Relaxed structures: ScNbBi

In ScNbBi, a fraction x of the Bi atoms was replaced by As. Every composition used one cell of 12 atoms with 4 of these sites, and the atoms and the lattice relaxed.

ScNbBi (Fmmm), relaxed in r2SCAN (VASP):
{"group": "Fmmm", "cell": {"a": 5.904, "b": 5.905, "c": 15.377}, "sites": [["Bi", "8i", 0, 0, 0.3573], ["Nb", "8e", 0.25, 0.25, 0], ["Sc", "8i", 0, 0, 0.1612]]}

ScNbBi (Fmmm), relaxed in PBEsol (VASP):
{"group": "Fmmm", "cell": {"a": 5.828, "b": 5.829, "c": 15.27}, "sites": [["Bi", "8i", 0, 0, 0.1421], ["Nb", "8e", 0.25, 0.25, 0], ["Sc", "8i", 0, 0, 0.3372]]}

Sc4Nb4Bi3As (Amm2), relaxed in PBEsol (VASP):
{"group": "Amm2", "cell": {"a": 5.727, "b": 5.728, "c": 15.148}, "sites": [["As", "2a", 0, 0, 0.6334], ["Bi", "2a", 0, 0, 0.3578], ["Bi", "2b", 0.5, 0, 0.1444], ["Bi", "2b", 0.5, 0, 0.8614], ["Nb", "8f", 0.2464, 0.2463, 0.5036], ["Sc", "2a", 0, 0, 0.1642], ["Sc", "2a", 0, 0, 0.8222], ["Sc", "2b", 0.5, 0, 0.3368], ["Sc", "2b", 0.5, 0, 0.6656]]}

Sc2Nb2BiAs (Cmcm), relaxed in PBEsol (VASP):
{"group": "Cmcm", "cell": {"a": 5.633, "b": 14.926, "c": 5.653}, "sites": [["As", "4c", 0, 0.118, 0.25], ["Bi", "4c", 0, 0.3949, 0.25], ["Nb", "8d", 0.25, 0.25, 0], ["Sc", "4c", 0, 0.0743, 0.75], ["Sc", "4c", 0, 0.4127, 0.75]]}

Sc4Nb4BiAs3 (Amm2), relaxed in PBEsol (VASP):
{"group": "Amm2", "cell": {"a": 5.542, "b": 5.542, "c": 14.734}, "sites": [["As", "2a", 0, 0, 0.3663], ["As", "2a", 0, 0, 0.6377], ["As", "2b", 0.5, 0, 0.1352], ["Bi", "2b", 0.5, 0, 0.8582], ["Nb", "8f", 0.2467, 0.2474, 0.5034], ["Sc", "2a", 0, 0, 0.1748], ["Sc", "2a", 0, 0, 0.825], ["Sc", "2b", 0.5, 0, 0.3242], ["Sc", "2b", 0.5, 0, 0.6652]]}

ScNbAs (Fmmm), relaxed in r2SCAN (VASP):
{"group": "Fmmm", "cell": {"a": 5.501, "b": 5.502, "c": 14.618}, "sites": [["As", "8i", 0, 0, 0.3632], ["Nb", "8e", 0.25, 0.25, 0], ["Sc", "8i", 0, 0, 0.1738]]}

ScNbAs (Fmmm), relaxed in PBEsol (VASP):
{"group": "Fmmm", "cell": {"a": 5.448, "b": 5.449, "c": 14.478}, "sites": [["As", "8i", 0, 0, 0.3633], ["Nb", "8e", 0.25, 0.25, 0], ["Sc", "8i", 0, 0, 0.174]]}
